Relaxed crystal structures

TiGeO3 (R-3), relaxed in r2SCAN:
{"group": "R-3", "cell": {"a": 4.978, "c": 20.29}, "sites": [["Ge", "6c", 0, 0, 0.3996], ["Ti", "6c", 0, 0, 0.1731], ["O", "18f", 0.3349, 0.0065, 0.219]]}

Ag2TiO3 (C2/m), relaxed in r2SCAN:
{"group": "C2/m", "cell": {"a": 5.406, "b": 9.317, "c": 6.565, "beta": 105.94}, "sites": [["Ag", "2a", 0, 0, 0], ["Ag", "2d", 0.5, 0, 0.5], ["Ag", "4h", 0.5, 0.3235, 0.5], ["Ti", "4g", 0, 0.3336, 0], ["O", "4i", 0.4735, 0, 0.1777], ["O", "8j", 0.3545, 0.2972, 0.1738]]}

Ti2O3(TeO3) (P31m), relaxed in r2SCAN:
{"group": "P31m", "cell": {"a": 5.172, "c": 4.912}, "sites": [["Te", "1a", 0, 0, 0.441], ["Ti", "2b", "1/3", "2/3", 0.9973], ["O", "3c", 0.3231, 0, 0.2448], ["O", "3c", 0.6053, 0, 0.8113]]}
